Relaxed point defects in CaNbO4 (P21/c)

Each is one defect in a periodic cell, named by the atoms that it adds and removes. Nearby atoms may have rearranged, and its site needn't be the most stable one. Unless it was free, the lattice is the bulk crystal's, which may come from another functional.

One interstitial Nb atom (Ca16Nb17O64, charge +3), loosely relaxed in r2SCAN:
97
Lattice="0 11.4089 0 10.1917 5.7045 0.1424 1.3977 5.7045 -11.2193" pbc="T T T"
O 9.441 18.544 -10.882
O 9.09 21.299 -10.921
O 9.295 12.873 -10.798
O 1.492 5.699 -10.673
Nb 1.579 9.69 -10.595
O 1.744 11.765 -10.623
O 9.783 15.76 -10.582
O 7.286 14.616 -10.239
Ca 5.08 8.488 -10.062
O 5.51 10.841 -9.973
Nb 3.803 11.582 -9.982
O 5.341 17.032 -9.999
Nb 3.311 17.167 -10.01
Ca 7.677 11.289 -9.805
Ca 5.083 14.643 -9.758
Ca 7.59 17.179 -9.785
O 7.287 19.625 -9.631
Nb 9.247 19.903 -9.56
Nb 8.956 14.156 -9.469
O 2.9 10.014 -9.033
O 11.099 14.056 -9.032
O 11.053 19.981 -8.841
O 3.471 7.162 -8.686
O 3.238 15.771 -8.685
O 3.886 12.755 -8.535
O 8.694 10.009 -8.07
O 8.494 12.804 -8.143
O 8.953 18.43 -8.082
O 8.497 15.629 -8.011
O 1.194 8.48 -7.782
O 1.373 14.025 -7.735
O 4.974 9.039 -7.489
O 5.135 14.713 -7.341
Nb 3.114 8.561 -7.184
Nb 3.196 14.315 -7.101
Ca 4.704 17.046 -7.103
Ca 7.185 8.489 -6.845
Ca 4.74 11.281 -6.773
Nb 8.85 11.317 -6.653
Nb 8.75 17.094 -6.741
Ca 7.139 14.066 -6.646
O 6.822 17.599 -6.592
O 6.892 11.527 -6.403
O 10.778 11.41 -6.303
O 10.614 16.882 -6.206
O 2.938 9.992 -5.933
O 3.066 4.299 -5.838
O 3.447 7.222 -5.834
O 3.374 12.936 -5.76
O 8.782 12.959 -5.317
O 1.038 5.956 -5.17
O 8.707 10.002 -5.174
O 8.195 15.697 -5.229
O 8.806 18.6 -5.216
O 0.916 11.504 -5.117
Nb 2.68 11.405 -4.356
Nb 2.766 5.734 -4.32
O 4.636 11.069 -4.306
Ca 6.854 6.001 -4.197
O 4.691 5.361 -4.113
O 6.663 8.488 -4.055
Ca 4.407 8.722 -4.121
Ca 6.897 11.308 -4.079
O 6.524 13.749 -3.99
Nb 8.451 14.254 -3.952
Ca 4.334 14.372 -3.958
Nb 8.845 8.494 -3.847
O 10.233 14.413 -3.204
O 10.583 8.445 -3.083
O 2.42 10.066 -3.05
O 2.442 4.33 -3.011
O 2.867 7.13 -3.01
O 2.734 12.841 -3.02
O 8.212 7.066 -2.482
O 7.752 15.684 -2.502
O 8.273 12.747 -2.44
O 8.212 9.924 -2.337
O 0.551 8.453 -2.099
Nb 1.877 2.757 -1.777
O 4.341 9.009 -1.779
Nb 2.431 8.607 -1.581
Ca 4.016 5.356 -1.479
O 4.245 14.438 -1.489
Ca 6.48 8.447 -1.38
Ca 3.959 11.4 -1.349
Ca 6.465 14.083 -1.273
Nb 8.047 5.647 -1.198
Nb 8.187 11.417 -1.147
O 6.122 6.032 -0.977
O 6.255 11.439 -0.98
O 0.171 2.71 -0.714
O 10.243 11.398 -0.634
O 9.91 16.971 -0.631
O 2.357 12.809 -0.368
O 2.094 4.228 -0.277
O 2.814 7.165 -0.178
O 2.281 9.908 -0.204

One interstitial Nb atom (Ca16Nb17O64, charge +5), loosely relaxed in r2SCAN:
97
Lattice="0 11.4089 0 10.1917 5.7045 0.1424 1.3977 5.7045 -11.2193" pbc="T T T"
O 9.432 18.547 -10.885
O 9.104 21.299 -10.934
O 9.302 12.874 -10.784
O 1.544 5.731 -10.669
Nb 1.589 9.717 -10.698
O 1.693 11.718 -10.665
O 9.806 15.729 -10.668
O 7.321 14.608 -10.163
Ca 5.1 8.483 -9.881
O 5.496 10.846 -9.905
Nb 3.799 11.589 -9.946
O 5.35 16.994 -9.92
Nb 3.337 17.127 -9.931
Ca 7.688 11.283 -9.795
Ca 5.108 14.623 -9.682
Ca 7.594 17.201 -9.731
Nb 9.292 19.912 -9.567
O 7.306 19.658 -9.522
Nb 9.014 14.157 -9.417
O 11.174 14.01 -9.191
O 2.817 10.039 -9.083
O 11.111 19.959 -8.898
O 3.239 15.729 -8.653
O 3.464 7.142 -8.64
O 3.884 12.758 -8.506
O 8.775 10.015 -8.072
O 8.525 12.805 -8.125
O 9.035 18.45 -8.078
O 8.598 15.654 -8.018
O 1.145 8.471 -7.915
O 1.363 13.998 -7.764
O 4.91 9.034 -7.506
Nb 3.04 8.569 -7.192
O 5.119 14.71 -7.236
Nb 3.16 14.296 -7.082
Ca 7.165 8.493 -7.003
Ca 4.723 17.042 -6.968
Ca 4.751 11.271 -6.767
Nb 8.873 11.328 -6.671
Ca 7.174 14.111 -6.66
Nb 8.832 17.127 -6.743
O 6.904 17.61 -6.593
O 6.916 11.473 -6.432
O 10.766 11.441 -6.235
O 10.675 16.929 -6.169
O 2.9 10.003 -5.94
O 2.966 4.285 -5.844
O 3.337 7.259 -5.839
O 3.369 12.919 -5.738
O 8.741 12.954 -5.3
O 8.273 15.698 -5.246
O 8.875 18.614 -5.155
O 0.981 5.964 -5.083
O 8.726 10.037 -5.121
O 0.938 11.506 -5.053
O 4.719 5.434 -4.346
Nb 2.755 5.747 -4.335
O 6.654 8.423 -4.256
O 4.67 11.018 -4.347
Nb 2.722 11.389 -4.35
Ca 6.897 5.88 -4.205
Ca 4.356 8.693 -4.126
Ca 6.894 11.469 -4.113
Ca 4.368 14.433 -4.108
O 6.542 13.843 -3.954
Nb 8.509 14.278 -3.952
Nb 8.524 8.537 -3.898
O 10.291 14.401 -3.218
O 2.589 4.32 -3.071
O 2.899 7.105 -2.973
O 2.474 10.062 -3.02
O 2.836 12.844 -3.011
O 0.355 3.058 -2.472
O 8.162 7.12 -2.459
O 7.835 15.718 -2.507
O 7.969 9.942 -2.363
O 8.283 12.757 -2.444
O 0.574 8.457 -2.098
O 4.371 8.954 -1.757
Nb 2.266 2.749 -1.665
Nb 2.436 8.597 -1.552
Ca 4.015 5.493 -1.465
O 4.234 3.125 -1.45
Ca 3.98 11.294 -1.299
Ca 6.501 14.132 -1.305
Nb 8.089 5.663 -1.179
Ca 6.465 8.405 -1.202
Nb 8.123 11.432 -1.159
O 6.138 6 -0.965
O 10.321 8.411 -0.922
O 6.213 11.553 -0.935
O 10.231 11.42 -0.695
O 9.944 16.985 -0.615
O 2.095 4.262 -0.278
O 2.446 12.837 -0.269
O 2.319 9.905 -0.179
O 2.796 7.16 -0.144

One interstitial Nb atom (Ca16Nb17O64, charge -1), loosely relaxed in r2SCAN:
97
Lattice="0 11.4089 0 10.1917 5.7045 0.1424 1.3977 5.7045 -11.2193" pbc="T T T"
Nb 11.554 12.889 -11.055
O 8.852 9.919 -11.02
O 9.476 12.846 -10.95
O 8.883 15.672 -10.914
O 9.184 18.574 -10.943
O 1.579 11.591 -10.426
O 5.533 16.828 -10.192
O 5.427 11.083 -10.037
Ca 5.154 14.372 -9.962
Nb 3.463 11.427 -9.866
O 11.152 14.423 -9.91
Ca 7.615 11.625 -9.764
O 1.693 5.97 -9.709
Ca 5.113 8.726 -9.703
Nb 3.593 17.092 -9.745
Ca 7.627 17.259 -9.658
Nb 9.155 19.994 -9.629
O 7.276 13.921 -9.536
Nb 9.278 14.382 -9.478
O 7.264 19.598 -9.334
O 11.056 20.15 -9.12
O 3.235 10.027 -8.622
O 3.785 12.828 -8.56
O 3.701 15.624 -8.532
O 3.913 7.052 -8.423
O 8.766 10.024 -8.154
O 9.129 12.795 -8.15
O 8.816 15.68 -8.103
O 9.214 18.427 -8.143
O 1.362 14.239 -7.995
O 1.294 8.313 -7.457
O 5.154 9.086 -7.172
Nb 3.004 8.554 -7.106
Nb 3.088 14.245 -7.101
Ca 7.253 14.096 -7.011
Ca 7.208 8.497 -6.902
Ca 4.73 11.261 -6.859
O 6.953 11.771 -6.864
O 6.922 17.443 -6.925
Nb 8.891 11.402 -6.789
Ca 4.77 16.914 -6.801
Nb 8.896 17.203 -6.755
O 5.059 14.46 -6.698
O 10.692 11.315 -6.035
O 10.675 17.036 -6.011
O 2.829 4.236 -5.822
O 3.046 12.818 -5.812
O 3.437 7.148 -5.693
O 2.914 9.936 -5.742
O 8.32 9.989 -5.339
O 8.647 12.911 -5.318
O 8.213 15.666 -5.339
O 8.599 18.605 -5.346
O 0.989 5.952 -4.938
O 0.822 11.447 -4.818
O 4.765 5.272 -4.43
O 4.687 11.215 -4.406
Ca 4.405 14.328 -4.351
Nb 2.843 5.784 -4.342
Ca 6.852 6.083 -4.267
Nb 2.714 11.432 -4.287
Ca 4.323 8.784 -4.154
Ca 6.894 11.397 -4.081
Nb 8.827 8.617 -3.969
O 10.572 8.773 -3.974
Nb 8.395 14.256 -4.013
O 6.419 8.359 -3.917
O 6.494 13.724 -3.847
O 10.213 14.564 -3.316
O 2.897 12.877 -2.962
O 2.835 4.304 -2.921
O 2.95 7.104 -2.938
O 2.593 10.1 -2.925
O 8.255 7.065 -2.59
O 7.6 15.709 -2.632
O 8.25 9.948 -2.489
O 8.437 12.773 -2.464
O 0.516 8.524 -2.215
Nb 2.367 2.967 -1.586
O 0.476 2.54 -1.525
Ca 6.517 8.523 -1.513
Nb 2.309 8.636 -1.459
O 6.231 11.594 -1.459
O 4.273 8.952 -1.364
Ca 6.454 13.962 -1.42
Nb 7.931 5.639 -1.333
Ca 3.983 11.403 -1.278
Ca 3.929 5.688 -1.23
Nb 8.197 11.384 -1.186
O 6.06 6.232 -1.066
O 4.242 14.128 -0.967
O 9.788 16.972 -0.9
O 9.952 11.365 -0.359
O 2.191 4.329 -0.257
O 2.486 7.183 -0.166
O 2.066 9.933 -0.099
O 2.122 1.405 -0.026

One interstitial Nb atom (Ca16Nb17O64, charge +4, atomic moments summing to 0.8 μB), loosely relaxed in r2SCAN:
97
Lattice="0 11.4089 0 10.1917 5.7045 0.1424 1.3977 5.7045 -11.2193" pbc="T T T"
O 9.415 18.58 -10.904
O 9.051 21.31 -10.925
O 9.226 12.818 -10.789
Nb 1.568 9.713 -10.741
O 1.68 11.75 -10.654
O 9.76 15.773 -10.718
O 1.534 5.68 -10.637
O 7.388 14.6 -10.104
O 5.476 10.85 -9.955
Ca 5.074 8.49 -9.851
Nb 3.767 11.587 -9.937
O 5.355 17.005 -9.916
Nb 3.336 17.127 -9.928
Ca 7.661 11.327 -9.796
Ca 5.159 14.628 -9.688
Ca 7.623 17.149 -9.743
Nb 9.258 19.916 -9.566
O 11.17 14.015 -9.508
O 7.288 19.627 -9.502
Nb 9.159 14.133 -9.393
O 2.816 10.046 -9.088
O 11.083 19.99 -8.895
O 3.258 15.717 -8.661
O 3.431 7.124 -8.608
O 3.908 12.76 -8.503
O 8.727 10.012 -8.069
O 8.59 12.795 -8.117
O 9.043 18.44 -8.085
O 8.644 15.648 -8.014
O 1.37 14.013 -7.777
O 1.073 8.515 -7.504
O 4.914 9.044 -7.52
Nb 2.983 8.543 -7.164
O 5.134 14.713 -7.234
Nb 3.172 14.293 -7.095
Ca 7.131 8.472 -7.009
Ca 4.734 17.042 -6.974
Ca 4.753 11.247 -6.774
Nb 8.867 11.324 -6.673
Ca 7.206 14.115 -6.691
Nb 8.851 17.119 -6.747
O 6.918 17.587 -6.594
O 6.911 11.543 -6.444
O 10.757 11.388 -6.225
O 10.701 16.941 -6.177
O 2.976 4.279 -5.852
O 2.949 9.982 -5.888
O 3.376 7.245 -5.81
O 3.37 12.912 -5.748
O 8.757 12.953 -5.296
O 8.298 15.7 -5.247
O 8.89 18.617 -5.157
O 0.993 5.942 -5.088
O 8.678 10.038 -5.126
O 0.953 11.499 -5.052
O 4.729 5.408 -4.346
Nb 2.773 5.75 -4.339
O 6.643 8.379 -4.269
O 4.695 11.042 -4.319
Nb 2.739 11.385 -4.345
Ca 6.901 5.866 -4.199
Ca 4.367 8.702 -4.118
Ca 6.906 11.498 -4.117
Ca 4.369 14.425 -4.109
O 6.55 13.866 -3.958
Nb 8.527 14.278 -3.953
Nb 8.509 8.531 -3.9
O 10.319 14.39 -3.229
O 2.597 4.318 -3.077
O 2.907 7.107 -2.974
O 2.492 10.072 -3.005
O 2.821 12.846 -3.016
O 0.351 3.091 -2.539
O 8.17 7.124 -2.453
O 8.288 12.764 -2.457
O 7.866 15.713 -2.502
O 7.941 9.953 -2.382
O 0.586 8.469 -2.096
Nb 2.239 2.752 -1.679
O 4.381 8.959 -1.737
O 4.221 3.103 -1.455
Nb 2.447 8.597 -1.538
Ca 3.988 5.476 -1.448
Ca 3.976 11.317 -1.298
Ca 6.494 14.138 -1.312
Nb 8.071 5.667 -1.169
Nb 8.12 11.435 -1.163
Ca 6.474 8.414 -1.14
O 6.111 5.978 -1.033
O 10.299 8.404 -1.002
O 6.207 11.582 -0.948
O 10.213 11.487 -0.689
O 9.92 16.963 -0.581
O 2.078 4.262 -0.307
O 2.413 12.84 -0.262
O 2.329 9.911 -0.175
O 2.78 7.165 -0.145

One interstitial O atom (Ca16Nb16O65, charge +2), loosely relaxed in r2SCAN:
97
Lattice="0 11.4089 0 10.1917 5.7045 0.1424 1.3977 5.7045 -11.2193" pbc="T T T"
O 8.979 9.942 -10.935
O 9.401 12.892 -10.908
O 9.009 15.653 -10.944
O 9.3 18.607 -10.924
O 1.485 12.073 -10.655
O 1.593 5.798 -10.543
O 5.406 16.757 -10.006
O 5.423 11.017 -9.942
Nb 3.442 11.396 -9.918
Nb 3.451 17.116 -9.884
Ca 5.051 8.687 -9.762
Ca 7.59 11.542 -9.808
Ca 7.59 17.237 -9.789
Ca 5.046 14.401 -9.697
O 1.448 11.072 -9.62
Nb 9.182 14.25 -9.62
Nb 9.152 19.961 -9.607
O 7.241 13.912 -9.507
O 7.215 19.59 -9.439
O 11.086 14.207 -8.908
O 11.036 20.085 -8.933
O 3.675 7.104 -8.555
O 3.647 12.791 -8.591
O 3.263 15.747 -8.586
O 3.463 9.952 -8.536
O 8.667 9.996 -8.123
O 9.03 12.744 -8.112
O 8.734 15.679 -8.13
O 9.074 18.446 -8.115
O 1.222 14.167 -7.776
O 1.185 8.42 -7.726
O 5.06 14.596 -7.171
Nb 3.143 8.567 -7.08
Nb 3.109 14.242 -7.096
Ca 7.27 8.377 -6.975
Ca 7.256 14.128 -6.978
O 5.088 8.809 -6.852
Ca 4.709 11.24 -6.911
Ca 4.697 16.972 -6.897
Nb 8.822 11.399 -6.808
Nb 8.873 17.093 -6.822
O 6.886 11.76 -6.701
O 6.918 17.394 -6.747
O 10.74 11.297 -6.127
O 10.767 17.068 -6.123
O 3.161 7.102 -5.784
O 2.836 9.894 -5.773
O 3.267 12.831 -5.781
O 2.906 15.582 -5.781
O 8.334 9.948 -5.324
O 8.71 12.889 -5.307
O 8.396 15.656 -5.324
O 8.687 18.591 -5.317
O 0.841 5.719 -4.945
O 0.865 11.523 -4.942
O 4.727 5.366 -4.418
O 4.715 11.035 -4.406
Nb 2.778 5.703 -4.296
Nb 2.779 11.395 -4.28
Ca 6.935 5.815 -4.197
Ca 4.39 8.671 -4.161
Ca 6.905 11.551 -4.205
Ca 4.354 14.395 -4.118
Nb 8.511 8.539 -4.007
Nb 8.527 14.251 -4.003
O 6.566 8.174 -3.875
O 6.554 13.925 -3.95
O 10.385 8.669 -3.365
O 10.393 14.311 -3.337
O 2.587 4.335 -2.993
O 2.957 7.087 -2.967
O 2.554 10.05 -2.978
O 2.952 12.808 -2.964
O 8.39 7.042 -2.495
O 7.994 9.994 -2.519
O 8.318 12.756 -2.507
O 7.991 15.69 -2.524
O 0.566 2.752 -2.202
O 0.587 8.403 -2.177
O 4.374 8.912 -1.596
Nb 2.401 2.847 -1.492
O 4.359 3.202 -1.531
Nb 2.438 8.539 -1.483
Ca 6.559 8.392 -1.414
Ca 6.556 14.119 -1.418
Ca 4.021 5.548 -1.285
Ca 3.978 11.258 -1.275
Nb 8.165 5.682 -1.196
Nb 8.1 11.394 -1.209
O 6.208 6.054 -1.118
O 6.162 11.749 -1.141
O 10.001 11.427 -0.544
O 9.991 16.961 -0.475
O 2.168 4.238 -0.194
O 2.208 9.889 -0.177
O 2.557 12.863 -0.158
O 2.648 7.126 -0.142

One interstitial O atom (Ca16Nb16O65, charge -2), loosely relaxed in r2SCAN:
97
Lattice="0 11.4089 0 10.1917 5.7045 0.1424 1.3977 5.7045 -11.2193" pbc="T T T"
O 9.392 12.943 -10.915
O 9.021 15.667 -10.912
O 9.17 18.623 -10.865
O 9.533 21.536 -10.858
O 1.773 5.997 -10.732
O 1.632 11.465 -10.691
O 7.27 9.367 -10.644
O 5.403 16.627 -10.011
Nb 3.417 11.389 -9.906
Ca 7.586 11.527 -9.89
Nb 3.506 17.141 -9.92
Ca 5.273 8.796 -9.653
Ca 4.986 14.316 -9.659
Ca 7.549 17.089 -9.749
O 5.351 11.281 -9.562
O 7.205 13.959 -9.557
Nb 9.171 14.253 -9.565
Nb 8.763 19.956 -9.553
O 10.745 20.399 -8.959
O 10.988 14.33 -8.865
O 7.062 19.098 -8.9
O 3.768 7.099 -8.566
O 3.141 10.02 -8.634
O 3.353 12.863 -8.644
O 3.207 15.777 -8.616
O 8.338 9.988 -8.054
O 8.936 12.723 -8.113
O 8.618 15.675 -8.074
O 9.193 18.398 -8.102
O 1.083 14.287 -7.872
O 1.28 8.322 -7.751
O 5.041 9.066 -7.162
Nb 2.873 14.262 -7.19
O 4.962 14.497 -7.194
Nb 3.134 8.556 -7.123
Ca 4.681 11.382 -6.987
Ca 7.196 14.147 -6.912
Ca 4.711 16.883 -6.904
Nb 8.748 11.378 -6.764
Nb 8.882 17.135 -6.781
Ca 7.117 8.359 -6.723
O 6.901 17.384 -6.559
O 6.829 11.856 -6.548
O 10.633 11.247 -6.192
O 10.749 17.043 -6.16
O 2.875 4.227 -5.835
O 3.386 7.147 -5.802
O 2.871 9.882 -5.791
O 3.105 12.857 -5.832
O 8.748 12.905 -5.285
O 8.44 15.671 -5.275
O 8.767 18.643 -5.285
O 8.301 9.986 -5.245
O 0.915 5.861 -5.07
O 0.847 11.424 -4.935
O 4.707 5.294 -4.36
Nb 2.732 5.703 -4.353
O 4.685 11.117 -4.43
Nb 2.707 11.397 -4.324
Ca 4.327 14.361 -4.257
Ca 6.873 11.58 -4.172
Ca 6.924 5.812 -4.113
Ca 4.354 8.722 -4.128
O 6.52 8.171 -4.043
O 6.552 13.975 -4.035
Nb 8.543 14.267 -3.988
Nb 8.521 8.528 -3.912
O 10.378 14.305 -3.296
O 10.34 8.791 -3.225
O 2.472 4.408 -3.015
O 2.97 7.117 -3.025
O 2.564 10.036 -3.002
O 2.863 12.791 -2.991
O 8.337 7.112 -2.497
O 7.845 10.018 -2.499
O 8.255 12.787 -2.485
O 8.031 15.72 -2.494
O 0.609 2.819 -2.088
O 0.596 8.372 -2.133
O 4.361 14.622 -1.905
O 4.404 8.895 -1.643
Nb 2.483 2.858 -1.522
Nb 2.445 8.508 -1.498
Ca 4.083 5.542 -1.446
Ca 6.581 8.349 -1.358
Ca 6.502 14.182 -1.413
Ca 3.961 11.22 -1.336
Nb 8.04 11.427 -1.172
Nb 8.277 5.631 -1.073
O 6.247 6.026 -1.139
O 6.091 11.754 -1.128
O 10.236 17.371 -0.738
O 9.91 11.357 -0.598
O 2.494 4.258 -0.181
O 2.692 7.098 -0.195
O 2.22 9.87 -0.205
O 2.772 12.901 -0.165

One interstitial O atom (Ca16Nb16O65, charge +1, atomic moments summing to 0.8 μB), loosely relaxed in r2SCAN:
97
Lattice="0 11.4089 0 10.1917 5.7045 0.1424 1.3977 5.7045 -11.2193" pbc="T T T"
O 8.992 9.945 -10.933
O 9.423 12.905 -10.884
O 8.979 15.656 -10.928
O 9.303 18.602 -10.921
O 1.49 12.048 -10.683
O 1.613 5.805 -10.557
O 5.41 16.75 -10.01
O 5.417 11.005 -9.936
Nb 3.442 11.385 -9.93
Nb 3.453 17.114 -9.894
Ca 5.081 8.676 -9.82
Ca 7.589 11.507 -9.785
Ca 7.583 17.267 -9.758
Ca 5.02 14.392 -9.712
O 1.456 11.091 -9.615
Nb 9.113 14.252 -9.611
Nb 9.195 19.968 -9.598
O 7.211 13.887 -9.545
O 7.231 19.603 -9.446
O 11.038 20.081 -8.951
O 11.161 14.189 -8.916
O 3.703 7.11 -8.561
O 3.477 9.931 -8.555
O 3.653 12.771 -8.601
O 3.264 15.751 -8.594
O 8.67 10.003 -8.124
O 9.018 12.764 -8.112
O 8.731 15.664 -8.129
O 9.077 18.448 -8.111
O 1.164 8.402 -7.753
O 1.275 14.112 -7.805
O 5.064 14.592 -7.201
Nb 3.248 8.564 -7.083
Nb 3.094 14.233 -7.107
Ca 7.312 8.376 -6.987
O 5.143 8.855 -6.851
Ca 4.731 11.28 -6.921
Ca 7.248 14.121 -6.949
Ca 4.715 16.941 -6.895
Nb 8.854 11.402 -6.793
Nb 8.896 17.087 -6.803
O 6.923 17.41 -6.766
O 6.895 11.779 -6.699
O 10.691 11.288 -6.123
O 10.708 17.01 -6.096
O 3.224 7.107 -5.798
O 2.844 9.895 -5.815
O 3.305 12.839 -5.778
O 2.913 15.586 -5.793
O 8.304 9.945 -5.324
O 8.7 12.89 -5.287
O 8.335 15.65 -5.322
O 8.676 18.586 -5.305
O 0.908 5.794 -4.96
O 0.922 11.539 -4.938
O 4.727 5.357 -4.418
O 4.71 11.008 -4.435
Nb 2.752 5.702 -4.307
Nb 2.766 11.4 -4.292
Ca 6.919 5.827 -4.206
Ca 6.887 11.551 -4.218
Ca 4.382 8.676 -4.127
Ca 4.351 14.406 -4.122
Nb 8.497 8.546 -3.997
Nb 8.511 14.261 -3.987
O 6.551 8.166 -3.859
O 6.535 13.906 -3.93
O 10.334 8.698 -3.342
O 10.334 14.36 -3.3
O 2.602 4.323 -2.994
O 2.964 7.087 -2.967
O 2.57 10.037 -2.984
O 2.987 12.804 -2.961
O 8.37 7.052 -2.48
O 7.96 9.998 -2.512
O 8.306 12.764 -2.491
O 7.943 15.709 -2.519
O 0.575 2.732 -2.201
O 0.585 8.413 -2.158
O 4.371 8.907 -1.588
Nb 2.39 2.841 -1.508
O 4.356 3.216 -1.484
Nb 2.42 8.532 -1.49
Ca 6.545 8.39 -1.412
Ca 6.544 14.124 -1.396
Ca 4.017 5.557 -1.3
Ca 3.973 11.249 -1.284
Nb 8.161 5.687 -1.185
Nb 8.079 11.401 -1.207
O 6.205 6.074 -1.064
O 6.146 11.758 -1.129
O 9.982 11.386 -0.552
O 9.988 16.976 -0.492
O 2.157 4.236 -0.194
O 2.212 9.889 -0.174
O 2.556 12.86 -0.168
O 2.633 7.118 -0.148

One interstitial O atom (Ca16Nb16O65, charge -1, atomic moments summing to 0.8 μB), loosely relaxed in r2SCAN:
97
Lattice="0 11.4089 0 10.1917 5.7045 0.1424 1.3977 5.7045 -11.2193" pbc="T T T"
O 9.392 12.944 -10.923
O 9.031 15.672 -10.911
O 9.16 18.659 -10.869
O 9.494 10.147 -10.821
O 1.766 5.986 -10.724
O 7.186 9.367 -10.665
O 1.616 11.474 -10.691
O 5.395 16.624 -10.013
Nb 3.394 11.402 -9.898
Ca 7.574 11.552 -9.879
Nb 3.504 17.149 -9.917
Ca 5.008 14.311 -9.71
Ca 7.544 17.066 -9.742
Ca 5.193 8.793 -9.65
Nb 9.192 14.253 -9.577
Nb 8.637 19.98 -9.601
O 5.33 11.319 -9.54
O 7.22 13.967 -9.538
O 10.889 20.218 -8.979
O 11.014 14.312 -8.884
O 6.989 19.106 -8.941
O 3.739 7.112 -8.566
O 3.144 10.04 -8.611
O 3.299 12.904 -8.649
O 3.218 15.79 -8.599
O 8.434 9.958 -8.078
O 8.958 12.705 -8.122
O 8.658 15.669 -8.072
O 9.131 18.411 -8.121
O 0.999 14.366 -7.847
O 1.265 8.339 -7.744
O 5.032 9.039 -7.151
Nb 3.03 14.275 -7.165
O 5 14.523 -7.21
Nb 3.11 8.557 -7.104
Ca 4.697 11.336 -6.99
Ca 7.249 14.138 -6.928
Ca 4.728 16.956 -6.908
Nb 8.772 11.371 -6.767
Nb 8.897 17.142 -6.793
Ca 7.128 8.358 -6.735
O 6.847 11.827 -6.58
O 6.914 17.38 -6.574
O 10.652 11.253 -6.183
O 10.777 17.097 -6.193
O 2.861 4.215 -5.844
O 3.367 7.15 -5.791
O 2.869 9.886 -5.776
O 3.17 12.868 -5.842
O 8.308 9.969 -5.262
O 8.742 12.892 -5.294
O 8.463 15.664 -5.278
O 8.762 18.634 -5.285
O 0.921 5.841 -5.052
O 0.888 11.495 -4.98
O 4.696 5.279 -4.4
O 4.687 11.12 -4.418
Nb 2.738 5.711 -4.331
Nb 2.715 11.396 -4.308
Ca 6.884 11.57 -4.19
Ca 4.333 14.358 -4.202
Ca 6.93 5.793 -4.126
Ca 4.361 8.724 -4.117
O 6.524 8.159 -4.032
O 6.554 13.976 -4.028
Nb 8.552 14.263 -3.992
Nb 8.524 8.521 -3.917
O 10.386 14.299 -3.306
O 10.338 8.779 -3.214
O 2.476 4.408 -3.002
O 2.988 7.114 -3.013
O 2.565 10.038 -2.996
O 2.85 12.801 -2.986
O 8.333 7.098 -2.496
O 7.845 10.016 -2.509
O 8.25 12.782 -2.489
O 8.031 15.704 -2.487
O 0.6 2.82 -2.074
O 0.596 8.37 -2.143
O 4.35 14.621 -1.887
O 4.394 8.904 -1.617
Nb 2.469 2.857 -1.509
Nb 2.437 8.511 -1.496
Ca 6.49 14.167 -1.456
Ca 4.073 5.536 -1.402
Ca 6.575 8.348 -1.372
Ca 3.969 11.23 -1.326
Nb 8.036 11.416 -1.181
Nb 8.258 5.623 -1.077
O 6.236 6.024 -1.125
O 6.098 11.76 -1.108
O 10.216 17.314 -0.716
O 9.906 11.368 -0.6
O 2.471 4.259 -0.158
O 2.674 7.098 -0.192
O 2.21 9.868 -0.199
O 2.759 12.903 -0.155

Ca in place of one Nb atom (Ca17Nb15O64, charge +1, atomic moments summing to 3.4 μB), loosely relaxed in r2SCAN:
96
Lattice="0 11.4089 0 10.1917 5.7045 0.1424 1.3977 5.7045 -11.2193" pbc="T T T"
O 1.858 17.011 -11.193
O 9.043 10.008 -10.911
O 9.146 15.556 -10.945
O 9.437 18.644 -10.929
O 9.64 12.742 -10.837
O 1.558 11.493 -10.533
O 5.385 11.062 -9.894
Nb 3.431 11.429 -9.893
O 5.768 16.564 -9.781
Ca 7.777 17.193 -9.825
Ca 4.954 8.65 -9.721
Ca 7.517 11.501 -9.706
Ca 4.988 14.475 -9.747
Nb 9.286 14.189 -9.605
Nb 9.173 19.962 -9.592
O 7.382 13.82 -9.497
O 7.25 19.595 -9.52
O 11.14 14.194 -8.858
Ca 1.603 6.128 -8.752
O 10.922 20.188 -8.748
O 3.534 12.86 -8.58
O 3.534 7.263 -8.519
O 3.203 10.107 -8.543
O 3.039 15.774 -8.471
O 8.592 9.977 -8.07
O 9.211 12.592 -8.121
O 8.822 15.651 -8.098
O 9.083 18.429 -8.111
Ca 4.868 16.978 -7.775
O 1.223 8.336 -7.613
O 1.106 14.205 -7.583
O 5.102 14.603 -7.283
O 5.132 9.02 -7.176
Nb 3.108 14.398 -7.177
Nb 3.218 8.543 -7.082
Ca 7.233 8.39 -6.969
Ca 4.598 11.357 -6.955
Ca 7.233 14.183 -7.033
O 6.837 11.849 -6.803
Nb 8.827 17.092 -6.814
O 6.914 17.423 -6.755
Nb 8.687 11.383 -6.745
O 10.849 11.282 -6.311
O 10.776 17.031 -6.024
O 3.413 7.162 -5.728
O 2.948 9.956 -5.734
O 3.241 12.871 -5.737
O 3.078 15.637 -5.696
O 8.35 9.986 -5.307
O 8.711 12.902 -5.314
O 8.339 15.68 -5.323
O 8.701 18.608 -5.321
O 0.878 5.742 -5.153
O 0.794 11.49 -4.883
Nb 2.912 5.704 -4.304
Ca 6.863 5.873 -4.293
O 4.789 11.061 -4.33
Nb 2.903 11.453 -4.265
Ca 6.911 11.531 -4.099
Ca 4.323 14.398 -4.093
Nb 8.522 8.533 -3.965
Ca 4.304 8.718 -4.048
O 6.529 13.87 -3.951
Nb 8.458 14.272 -3.991
O 4.759 5.378 -3.904
O 6.551 8.237 -3.942
O 10.298 8.522 -3.213
O 10.228 14.495 -3.218
O 2.408 4.409 -3.028
O 2.775 7.162 -3.045
O 2.517 10.102 -2.979
O 2.921 12.869 -2.974
O 8.224 7.07 -2.46
O 8.009 10.016 -2.539
O 8.327 12.774 -2.506
O 7.784 15.742 -2.501
O 0.498 2.585 -2.048
O 0.412 8.623 -2.049
O 4.37 3.294 -1.657
O 4.327 8.88 -1.614
Nb 2.407 2.856 -1.475
Nb 2.343 8.569 -1.486
Ca 3.904 5.592 -1.362
Ca 6.48 8.583 -1.41
Ca 6.473 14.028 -1.385
Nb 7.869 5.73 -1.174
Nb 8.216 11.404 -1.192
O 6.239 11.662 -1.062
O 6.071 6.214 -0.958
O 10.158 16.803 -0.944
Ca 3.904 11.228 -0.805
O 10.015 11.317 -0.502
O 2.66 1.582 -0.167
O 2.229 4.274 -0.191
O 2.545 7.109 -0.2
O 2.246 9.796 -0.134
